Relaxed structures from a DFT study of Al on Ti's site at the coherent twin boundary through the cations on (111) in TiN (Fm-3m)

They can include metastable forms and reference structures, such as a clean host or a free molecule. Learned potentials proposed many of the starting structures, and made any amorphous part.

A guest at one site (AlN126Ti125), relaxed in r2SCAN:
252
Lattice="8.9782 0 0 -4.4891 7.7754 0 0 0 34.3876" pbc="T T T"
Ti 1.496 0.864 1.158
Ti 4.489 0.863 1.15
Ti 7.482 0.863 1.15
Ti 0.001 3.456 1.15
Ti 2.992 3.456 1.15
Ti 5.985 3.456 1.154
Ti -1.495 6.048 1.15
Ti 1.496 6.048 1.153
Ti 4.488 6.048 1.15
N -0.001 1.729 2.369
N 2.994 1.729 2.369
N 5.985 1.728 2.37
N -1.497 4.32 2.37
N 1.496 4.32 2.372
N 4.489 4.32 2.37
N -2.993 6.91 2.369
N 0 6.912 2.372
N 2.993 6.912 2.372
Ti 0 0 3.585
Ti 2.992 0 3.585
Ti 5.985 0.004 3.59
Ti -1.492 2.589 3.588
Ti 1.496 2.591 3.585
Ti 4.485 2.589 3.588
Ti -2.993 5.189 3.588
Ti -0.003 5.182 3.59
Ti 2.996 5.182 3.59
N 1.496 0.864 4.81
N 4.489 0.861 4.824
N 7.482 0.861 4.824
N 0.003 3.458 4.824
N 2.99 3.458 4.824
N 5.985 3.456 4.818
N -1.493 6.049 4.824
N 1.496 6.048 4.819
N 4.486 6.049 4.824
Ti 0.002 1.727 6.033
Ti 2.991 1.727 6.033
Ti 5.985 1.732 6.041
Ti -1.5 4.318 6.041
Ti 1.496 4.321 6.045
Ti 4.493 4.318 6.041
Ti -2.993 6.913 6.033
Ti 0.001 6.911 6.045
Ti 2.992 6.911 6.045
N 5.985 0 7.231
N -1.495 2.591 7.232
N 4.488 2.591 7.232
N -2.993 5.185 7.232
N 0 5.184 7.231
N 2.993 5.184 7.231
N 0.035 0.02 7.25
N 2.958 0.02 7.25
N 1.496 2.552 7.25
Al 1.496 0.864 8.524
Ti 4.51 0.859 8.524
Ti 7.461 0.859 8.524
Ti -0.006 3.476 8.524
Ti 2.999 3.476 8.524
Ti 5.985 3.456 8.524
Ti -1.482 6.032 8.524
Ti 1.496 6.048 8.524
Ti 4.474 6.032 8.524
N 0.035 0.02 9.798
N 2.958 0.02 9.798
N 5.985 0 9.817
N -1.495 2.591 9.817
N 1.496 2.552 9.798
N 4.488 2.591 9.817
N -2.993 5.185 9.817
N 0 5.184 9.817
N 2.993 5.184 9.817
Ti 0.002 1.727 11.016
Ti 2.991 1.727 11.016
Ti 5.985 1.732 11.008
Ti -1.5 4.318 11.008
Ti 1.496 4.321 11.004
Ti 4.493 4.318 11.008
Ti -2.993 6.913 11.016
Ti 0.001 6.911 11.004
Ti 2.992 6.911 11.004
N 1.496 0.864 12.239
N 4.489 0.861 12.224
N 7.482 0.861 12.224
N 0.003 3.458 12.224
N 2.99 3.458 12.224
N 5.985 3.456 12.23
N -1.493 6.049 12.224
N 1.496 6.048 12.229
N 4.486 6.049 12.224
Ti 0 0 13.464
Ti 2.992 0 13.464
Ti 5.985 0.004 13.459
Ti -1.492 2.589 13.46
Ti 1.496 2.591 13.464
Ti 4.485 2.589 13.46
Ti -2.993 5.189 13.46
Ti -0.003 5.182 13.459
Ti 2.996 5.182 13.459
N -0.001 1.729 14.68
N 2.994 1.729 14.68
N 5.985 1.728 14.679
N -1.497 4.32 14.679
N 1.496 4.32 14.676
N 4.489 4.32 14.679
N -2.993 6.91 14.68
N 0 6.912 14.676
N 2.993 6.912 14.676
Ti 1.496 0.864 15.89
Ti 4.489 0.863 15.898
Ti 7.482 0.863 15.898
Ti 0.001 3.456 15.898
Ti 2.992 3.456 15.898
Ti 5.985 3.456 15.894
Ti -1.495 6.048 15.898
Ti 1.496 6.048 15.895
Ti 4.488 6.048 15.898
N 0.001 0 17.121
N 2.992 0 17.121
N 5.985 0.001 17.12
N -1.497 2.592 17.119
N 1.496 2.591 17.121
N 4.489 2.592 17.119
N -2.993 5.183 17.119
N 0 5.183 17.12
N 2.993 5.183 17.12
Ti -0.001 1.728 18.345
Ti 2.994 1.728 18.345
Ti 5.985 1.728 18.344
Ti -1.497 4.319 18.344
Ti 1.496 4.322 18.344
Ti 4.49 4.319 18.344
Ti -2.993 6.911 18.345
Ti 0.002 6.91 18.344
Ti 2.991 6.91 18.344
N 1.496 0.864 19.56
N 4.489 0.864 19.562
N 7.482 0.864 19.562
N 0 3.455 19.562
N 2.992 3.455 19.562
N 5.985 3.456 19.561
N -1.496 6.048 19.562
N 1.496 6.048 19.562
N 4.489 6.048 19.562
Ti 0.002 0.001 20.777
Ti 2.991 0.001 20.777
Ti 5.985 0 20.775
Ti -1.497 2.592 20.777
Ti 1.496 2.59 20.777
Ti 4.49 2.592 20.777
Ti -2.993 5.183 20.777
Ti 0 5.184 20.775
Ti 2.993 5.184 20.775
N 0 1.728 22.014
N 2.993 1.728 22.014
N 5.985 1.728 22.014
N -1.497 4.32 22.014
N 1.496 4.32 22.015
N 4.489 4.32 22.014
N -2.993 6.911 22.014
N 0.001 6.911 22.015
N 2.992 6.911 22.015
Ti 1.496 0.864 23.235
Ti 4.488 0.864 23.233
Ti 7.483 0.864 23.233
Ti 0 3.455 23.233
Ti 2.993 3.455 23.233
Ti 5.985 3.456 23.236
Ti -1.497 6.048 23.233
Ti 1.496 6.048 23.238
Ti 4.49 6.048 23.233
N 0 0 24.424
N 2.993 0 24.424
N 5.985 0 24.423
N -1.497 2.592 24.424
N 1.496 2.592 24.424
N 4.49 2.592 24.424
N -2.993 5.183 24.424
N 0 5.184 24.423
N 2.993 5.184 24.423
Ti 0 1.728 25.718
Ti 2.993 1.728 25.718
Ti 5.985 1.727 25.718
Ti -1.496 4.32 25.718
Ti 1.496 4.319 25.718
Ti 4.488 4.32 25.718
Ti -2.993 6.911 25.718
Ti 0 6.912 25.718
Ti 2.993 6.912 25.718
N 0 0 27.012
N 2.993 0 27.012
N 5.985 0 27.013
N -1.497 2.592 27.012
N 1.496 2.592 27.012
N 4.49 2.592 27.012
N -2.993 5.183 27.012
N 0 5.184 27.013
N 2.993 5.184 27.013
Ti 1.496 0.864 28.202
Ti 4.488 0.864 28.203
Ti 7.483 0.864 28.203
Ti 0 3.455 28.203
Ti 2.993 3.455 28.203
Ti 5.985 3.456 28.2
Ti -1.497 6.048 28.203
Ti 1.496 6.048 28.198
Ti 4.49 6.048 28.203
N 0 1.728 29.422
N 2.993 1.728 29.422
N 5.985 1.728 29.422
N -1.497 4.32 29.422
N 1.496 4.32 29.421
N 4.489 4.32 29.422
N -2.993 6.911 29.422
N 0.001 6.911 29.421
N 2.992 6.911 29.421
Ti 0.002 0.001 30.659
Ti 2.991 0.001 30.659
Ti 5.985 0 30.661
Ti -1.497 2.592 30.659
Ti 1.496 2.59 30.659
Ti 4.49 2.592 30.659
Ti -2.993 5.183 30.659
Ti 0 5.184 30.661
Ti 2.993 5.184 30.661
N 1.496 0.864 31.876
N 4.489 0.864 31.874
N 7.482 0.864 31.874
N 0 3.455 31.874
N 2.992 3.455 31.874
N 5.985 3.456 31.875
N -1.496 6.048 31.874
N 1.496 6.048 31.874
N 4.489 6.048 31.874
Ti -0.001 1.728 33.091
Ti 2.994 1.728 33.091
Ti 5.985 1.728 33.092
Ti -1.497 4.319 33.092
Ti 1.496 4.322 33.092
Ti 4.49 4.319 33.092
Ti -2.993 6.911 33.091
Ti 0.002 6.91 33.092
Ti 2.991 6.91 33.092
N 0.001 0 34.315
N 2.992 0 34.315
N 5.985 0.001 34.316
N -1.497 2.592 34.317
N 1.496 2.591 34.315
N 4.489 2.592 34.317
N -2.993 5.183 34.317
N 0 5.183 34.316
N 2.993 5.183 34.316

A guest at one site (AlN126Ti125), relaxed in r2SCAN:
252
Lattice="8.9782 0 0 -4.4891 7.7754 0 0 0 34.3876" pbc="T T T"
Ti 1.499 0.866 1.157
Ti 4.486 0.866 1.157
Ti 7.482 0.867 1.166
Ti 0.002 3.455 1.158
Ti 2.993 3.452 1.157
Ti 5.984 3.455 1.158
Ti -1.496 6.05 1.158
Ti 1.493 6.046 1.166
Ti 4.492 6.046 1.166
N 0.002 1.725 2.377
N 2.993 1.728 2.372
N 5.984 1.725 2.377
N -1.496 4.32 2.372
N 1.499 4.32 2.377
N 4.486 4.32 2.377
N -2.994 6.914 2.377
N 0.001 6.914 2.377
N 2.993 6.911 2.367
Ti -1.496 2.594 3.59
Ti 1.493 2.594 3.577
Ti 4.493 2.594 3.577
Ti -2.991 5.183 3.59
Ti -0.002 5.183 3.59
Ti 2.993 5.197 3.583
Ti -1.496 7.771 3.577
Ti 1.508 7.768 3.583
Ti 4.477 7.768 3.583
N 1.54 0.889 4.849
N 4.446 0.889 4.849
N 7.482 0.864 4.824
N 2.993 3.406 4.849
N 0 3.456 4.824
N 5.986 3.456 4.824
N -1.496 6.047 4.824
N 1.496 6.047 4.824
N 4.489 6.047 4.824
Ti -0.001 1.73 6.047
Al 2.993 1.728 6.044
Ti 5.987 1.73 6.047
Ti -1.496 4.32 6.047
Ti 1.494 4.32 6.047
Ti 4.491 4.32 6.047
Ti -2.992 6.909 6.047
Ti -0.001 6.909 6.047
Ti 2.993 6.911 6.043
N 0 0 7.23
N 5.986 0 7.23
N 2.993 0.061 7.186
N -1.496 2.592 7.23
N 1.549 2.562 7.186
N 4.437 2.562 7.186
N -2.993 5.184 7.23
N 0 5.184 7.23
N 2.993 5.184 7.23
Ti 1.498 0.865 8.522
Ti 4.488 0.865 8.522
Ti 7.482 0.864 8.52
Ti 0.002 3.454 8.524
Ti 2.993 3.454 8.522
Ti 5.983 3.454 8.524
Ti 1.497 6.048 8.52
Ti 4.489 6.048 8.52
Ti -1.496 6.05 8.524
N 0.001 0.001 9.817
N 5.985 0.001 9.817
N -1.496 2.596 9.814
N 1.493 2.594 9.804
N 4.492 2.594 9.804
N -2.989 5.182 9.814
N -0.004 5.182 9.814
N 2.993 5.182 9.817
N -1.496 7.772 9.804
Ti -0.001 1.729 10.999
Ti 2.993 1.728 10.988
Ti 5.986 1.729 10.999
Ti -1.496 4.32 11.013
Ti 1.495 4.32 10.999
Ti 4.49 4.32 10.999
Ti -2.992 6.91 10.999
Ti -0.001 6.91 10.999
Ti 2.993 6.911 11.011
N 1.497 0.864 12.22
N 4.488 0.864 12.22
N 7.482 0.865 12.222
N 0.001 3.455 12.223
N 2.993 3.455 12.22
N 5.984 3.455 12.223
N -1.496 6.049 12.223
N 1.495 6.047 12.222
N 4.49 6.047 12.222
Ti 5.986 -0.001 13.463
Ti 8.977 -0.001 13.463
Ti 1.495 2.592 13.462
Ti 4.49 2.592 13.462
Ti 7.482 2.59 13.461
Ti 0.002 5.185 13.461
Ti 2.993 5.185 13.463
Ti 5.984 5.185 13.461
Ti -1.496 7.774 13.462
N 0.001 1.728 14.676
N 2.993 1.728 14.673
N 5.985 1.728 14.676
N -1.496 4.32 14.675
N 1.497 4.319 14.676
N 4.489 4.319 14.676
N -2.992 6.912 14.676
N 0 6.912 14.676
N 2.993 6.911 14.675
Ti 1.498 0.865 15.892
Ti 4.488 0.865 15.892
Ti 7.482 0.864 15.892
Ti 0 3.456 15.894
Ti 2.993 3.454 15.892
Ti 5.986 3.456 15.894
Ti -1.496 6.047 15.894
Ti 1.496 6.048 15.892
Ti 4.489 6.048 15.892
N 0 0 17.118
N 2.993 0 17.118
N 5.986 0 17.118
N -1.496 2.592 17.118
N 1.497 2.592 17.118
N 4.489 2.592 17.118
N -2.993 5.184 17.118
N 0 5.184 17.118
N 2.993 5.184 17.118
Ti 0 1.728 18.344
Ti 2.993 1.728 18.344
Ti 5.986 1.728 18.344
Ti -1.496 4.32 18.345
Ti 1.496 4.32 18.344
Ti 4.489 4.32 18.344
Ti -2.993 6.911 18.344
Ti 0 6.911 18.344
Ti 2.993 6.911 18.347
N 1.496 0.864 19.561
N 4.489 0.864 19.561
N 7.482 0.864 19.561
N 0 3.456 19.561
N 2.993 3.456 19.561
N 5.986 3.456 19.561
N -1.496 6.047 19.561
N 1.496 6.047 19.561
N 4.489 6.047 19.561
Ti 0 0 20.775
Ti 2.993 0 20.776
Ti 5.986 0 20.775
Ti -1.496 2.591 20.775
Ti 1.496 2.592 20.776
Ti 4.489 2.592 20.776
Ti -2.993 5.184 20.775
Ti 0 5.184 20.775
Ti 2.993 5.184 20.775
N 0 1.728 22.014
N 2.993 1.728 22.015
N 5.985 1.728 22.014
N -1.496 4.32 22.014
N 1.496 4.32 22.014
N 4.489 4.32 22.014
N -2.993 6.911 22.014
N 0 6.911 22.014
N 2.993 6.911 22.014
Ti 1.496 0.864 23.235
Ti 4.489 0.864 23.235
Ti 7.482 0.864 23.235
Ti 0 3.456 23.235
Ti 2.993 3.456 23.235
Ti 5.985 3.456 23.235
Ti -1.496 6.048 23.235
Ti 1.496 6.047 23.235
Ti 4.489 6.047 23.235
N 0 0 24.425
N 2.993 0 24.425
N 5.986 0 24.425
N -1.496 2.592 24.425
N 1.496 2.592 24.425
N 4.489 2.592 24.425
N -2.993 5.184 24.425
N 0 5.184 24.425
N 2.993 5.184 24.425
Ti 0 1.728 25.72
Ti 2.993 1.728 25.72
Ti 5.985 1.728 25.72
Ti -1.496 4.32 25.719
Ti 1.496 4.32 25.72
Ti 4.489 4.32 25.72
Ti -2.993 6.912 25.72
Ti 0 6.912 25.72
Ti 2.993 6.911 25.719
N 0 0 27.014
N 2.993 0 27.015
N 5.986 0 27.014
N -1.496 2.592 27.014
N 1.496 2.592 27.015
N 4.489 2.592 27.015
N -2.993 5.184 27.014
N 0 5.184 27.014
N 2.993 5.184 27.014
Ti 1.495 0.863 28.202
Ti 4.49 0.863 28.202
Ti 7.482 0.864 28.204
Ti 0 3.456 28.202
Ti 2.993 3.457 28.202
Ti 5.985 3.456 28.202
Ti -1.496 6.048 28.202
Ti 1.496 6.047 28.204
Ti 4.49 6.047 28.204
N 0.001 1.728 29.424
N 2.993 1.728 29.424
N 5.985 1.728 29.424
N -1.496 4.32 29.425
N 1.497 4.319 29.424
N 4.489 4.319 29.424
N -2.992 6.912 29.424
N -0.001 6.912 29.424
N 2.993 6.911 29.424
Ti 5.986 -0.001 30.663
Ti 8.977 -0.001 30.663
Ti 1.495 2.593 30.664
Ti 4.491 2.593 30.664
Ti 7.482 2.589 30.664
Ti 0.002 5.185 30.664
Ti 2.993 5.185 30.663
Ti 5.983 5.185 30.664
Ti -1.496 7.774 30.664
N 1.496 0.864 31.877
N 4.489 0.864 31.877
N 7.482 0.865 31.878
N -0.001 3.456 31.878
N 2.993 3.456 31.877
N 5.986 3.456 31.878
N -1.496 6.047 31.878
N 1.496 6.047 31.878
N 4.49 6.047 31.878
Ti 0.001 1.728 33.093
Ti 2.993 1.728 33.098
Ti 5.985 1.728 33.093
Ti -1.496 4.32 33.094
Ti 1.497 4.319 33.093
Ti 4.489 4.319 33.093
Ti -2.992 6.912 33.093
Ti -0.001 6.912 33.093
Ti 2.993 6.911 33.088
N 5.987 -0.001 34.321
N 8.977 -0.001 34.321
N -1.496 2.59 34.319
N 1.495 2.592 34.318
N 4.49 2.592 34.318
N -2.994 5.184 34.319
N 0.001 5.184 34.319
N 2.993 5.185 34.321
N -1.496 7.774 34.318

A guest at one site (AlN126Ti125), relaxed in r2SCAN:
252
Lattice="8.9782 0 0 -4.4891 7.7754 0 0 0 34.3876" pbc="T T T"
Ti 1.497 0.864 1.144
Ti 7.481 0.864 1.144
Ti 4.489 6.046 1.144
Ti 4.489 0.869 1.156
Ti 0 3.464 1.161
Ti 2.997 3.453 1.156
Ti 5.981 3.453 1.156
Ti -1.489 6.043 1.161
Ti 1.489 6.043 1.161
N 0 1.667 2.416
N 2.992 1.728 2.369
N 5.986 1.728 2.369
N -1.493 4.322 2.366
N 1.493 4.322 2.366
N 4.489 4.32 2.369
N -3.046 6.942 2.416
N 0 6.908 2.366
N 3.046 6.942 2.416
Al 0 0 3.599
Ti -1.505 2.609 3.58
Ti 1.505 2.609 3.58
Ti 4.489 2.592 3.581
Ti -2.982 5.168 3.58
Ti 0 5.184 3.587
Ti 2.982 5.168 3.58
Ti -1.477 7.774 3.58
Ti 1.477 7.774 3.58
N 1.445 0.834 4.782
N 7.533 0.834 4.782
N 4.489 0.868 4.821
N 0 3.454 4.821
N 2.996 3.454 4.821
N 5.982 3.454 4.821
N -1.497 6.048 4.821
N 1.497 6.048 4.821
N 4.489 6.107 4.782
Ti 3.005 1.735 6.029
Ti 5.973 1.735 6.029
Ti -1.494 4.321 6.036
Ti 1.494 4.321 6.036
Ti 4.489 4.306 6.029
Ti 0 6.909 6.036
Ti 0 1.732 6.053
Ti -2.989 6.909 6.053
Ti 2.989 6.909 6.053
N 0 0 7.23
N 2.992 0.004 7.22
N 5.987 0.004 7.22
N 1.499 2.589 7.22
N 4.489 2.592 7.23
N 7.479 2.589 7.22
N 0 5.184 7.227
N 2.997 5.183 7.22
N 5.982 5.183 7.22
Ti 1.496 0.864 8.517
Ti 4.489 0.865 8.515
Ti 7.482 0.864 8.517
Ti 0 3.456 8.518
Ti 2.993 3.455 8.515
Ti 5.985 3.455 8.515
Ti -1.497 6.048 8.518
Ti 1.497 6.048 8.518
Ti 4.489 6.048 8.517
N 0 0 9.815
N 2.992 -0.001 9.811
N 5.986 -0.001 9.811
N -1.495 2.591 9.811
N 1.495 2.591 9.811
N 4.489 2.592 9.814
N -2.993 5.185 9.811
N 0 5.184 9.813
N 2.993 5.185 9.811
Ti 0 1.729 11.005
Ti 2.993 1.728 11.003
Ti 5.985 1.728 11.003
Ti -1.497 4.319 11.004
Ti 1.497 4.319 11.004
Ti 4.489 4.319 11.003
Ti -2.992 6.911 11.005
Ti 0 6.912 11.004
Ti 2.992 6.911 11.005
N 1.497 0.864 12.223
N 4.489 0.864 12.224
N 7.482 0.864 12.223
N 0 3.456 12.223
N 2.993 3.456 12.224
N 5.985 3.456 12.224
N -1.496 6.047 12.223
N 1.496 6.047 12.223
N 4.489 6.047 12.223
Ti 0 0 13.461
Ti 2.992 0 13.462
Ti 5.986 0 13.462
Ti -1.496 2.591 13.462
Ti 1.496 2.591 13.462
Ti 4.489 2.592 13.461
Ti -2.993 5.184 13.462
Ti 0 5.184 13.461
Ti 2.993 5.184 13.462
N 0 1.728 14.677
N 2.993 1.728 14.677
N 5.985 1.728 14.677
N -1.496 4.32 14.677
N 1.496 4.32 14.677
N 4.489 4.319 14.677
N -2.993 6.911 14.677
N 0 6.911 14.677
N 2.993 6.911 14.677
Ti 1.496 0.864 15.894
Ti 4.489 0.864 15.894
Ti 7.482 0.864 15.894
Ti 0 3.456 15.895
Ti 2.993 3.456 15.894
Ti 5.985 3.456 15.894
Ti -1.496 6.047 15.895
Ti 1.496 6.047 15.895
Ti 4.489 6.047 15.894
N 0 0 17.119
N 2.993 0 17.119
N 5.986 0 17.119
N -1.497 2.592 17.119
N 1.497 2.592 17.119
N 4.489 2.592 17.12
N -2.993 5.183 17.119
N 0 5.184 17.119
N 2.993 5.183 17.119
Ti 0 1.728 18.345
Ti 2.993 1.728 18.345
Ti 5.986 1.728 18.345
Ti -1.496 4.32 18.344
Ti 1.496 4.32 18.344
Ti 4.489 4.32 18.345
Ti -2.993 6.911 18.345
Ti 0 6.911 18.344
Ti 2.993 6.911 18.345
N 1.496 0.864 19.562
N 4.489 0.864 19.562
N 7.482 0.864 19.562
N 0 3.456 19.562
N 2.993 3.456 19.562
N 5.986 3.456 19.562
N -1.497 6.048 19.562
N 1.497 6.048 19.562
N 4.489 6.048 19.562
Ti 0 0 20.776
Ti 2.993 0 20.777
Ti 5.985 0 20.777
Ti -1.497 2.592 20.777
Ti 1.497 2.592 20.777
Ti 4.489 2.592 20.777
Ti -2.993 5.183 20.777
Ti 0 5.184 20.777
Ti 2.993 5.183 20.777
N 0 1.728 22.015
N 2.993 1.728 22.015
N 5.986 1.728 22.015
N -1.496 4.32 22.015
N 1.496 4.32 22.015
N 4.489 4.32 22.015
N -2.993 6.911 22.015
N 0 6.912 22.015
N 2.993 6.911 22.015
Ti 1.496 0.864 23.237
Ti 4.489 0.864 23.236
Ti 7.482 0.864 23.237
Ti 0 3.456 23.237
Ti 2.993 3.456 23.236
Ti 5.986 3.456 23.236
Ti -1.496 6.047 23.237
Ti 1.496 6.047 23.237
Ti 4.489 6.048 23.237
N 0 0 24.425
N 2.993 0 24.425
N 5.985 0 24.425
N -1.497 2.592 24.425
N 1.497 2.592 24.425
N 4.489 2.592 24.426
N -2.993 5.183 24.425
N 0 5.184 24.426
N 2.993 5.183 24.425
Ti 0 1.727 25.719
Ti 2.992 1.728 25.72
Ti 5.986 1.728 25.72
Ti -1.497 4.32 25.72
Ti 1.497 4.32 25.72
Ti 4.489 4.32 25.72
Ti -2.993 6.912 25.719
Ti 0 6.912 25.72
Ti 2.993 6.912 25.719
N 0 0 27.015
N 2.992 0 27.015
N 5.986 0 27.015
N -1.496 2.591 27.015
N 1.496 2.591 27.015
N 4.489 2.592 27.016
N -2.993 5.184 27.015
N 0 5.184 27.015
N 2.993 5.184 27.015
Ti 1.497 0.865 28.205
Ti 4.489 0.863 28.204
Ti 7.481 0.865 28.205
Ti 0 3.458 28.206
Ti 2.992 3.456 28.204
Ti 5.987 3.456 28.204
Ti -1.495 6.047 28.206
Ti 1.495 6.047 28.206
Ti 4.489 6.046 28.205
N 0 1.727 29.424
N 2.993 1.728 29.426
N 5.985 1.728 29.426
N -1.498 4.319 29.425
N 1.498 4.319 29.425
N 4.489 4.319 29.426
N -2.994 6.912 29.424
N 0 6.913 29.425
N 2.994 6.912 29.424
Ti 0 0 30.67
Ti -1.493 2.594 30.662
Ti 1.493 2.594 30.662
Ti 4.489 2.592 30.667
Ti -2.989 5.185 30.662
Ti 0 5.184 30.66
Ti 2.989 5.185 30.662
Ti -1.496 7.771 30.662
Ti 1.496 7.771 30.662
N 1.498 0.865 31.876
N 4.489 0.864 31.878
N 7.48 0.865 31.876
N 0 3.456 31.882
N 2.993 3.455 31.878
N 5.985 3.455 31.878
N -1.496 6.048 31.882
N 1.496 6.048 31.882
N 4.489 6.045 31.876
Ti 0 1.724 33.097
Ti 2.987 1.725 33.098
Ti 5.991 1.725 33.098
Ti -1.501 4.317 33.096
Ti 1.501 4.317 33.096
Ti 4.489 4.326 33.098
Ti -2.996 6.913 33.097
Ti 0 6.917 33.096
Ti 2.996 6.913 33.097
N 0 0 34.317
N -1.492 2.594 34.325
N 1.492 2.594 34.325
N 4.489 2.592 34.313
N -2.989 5.186 34.325
N 0 5.184 34.316
N 2.989 5.186 34.325
N -1.496 7.771 34.325
N 1.496 7.771 34.325
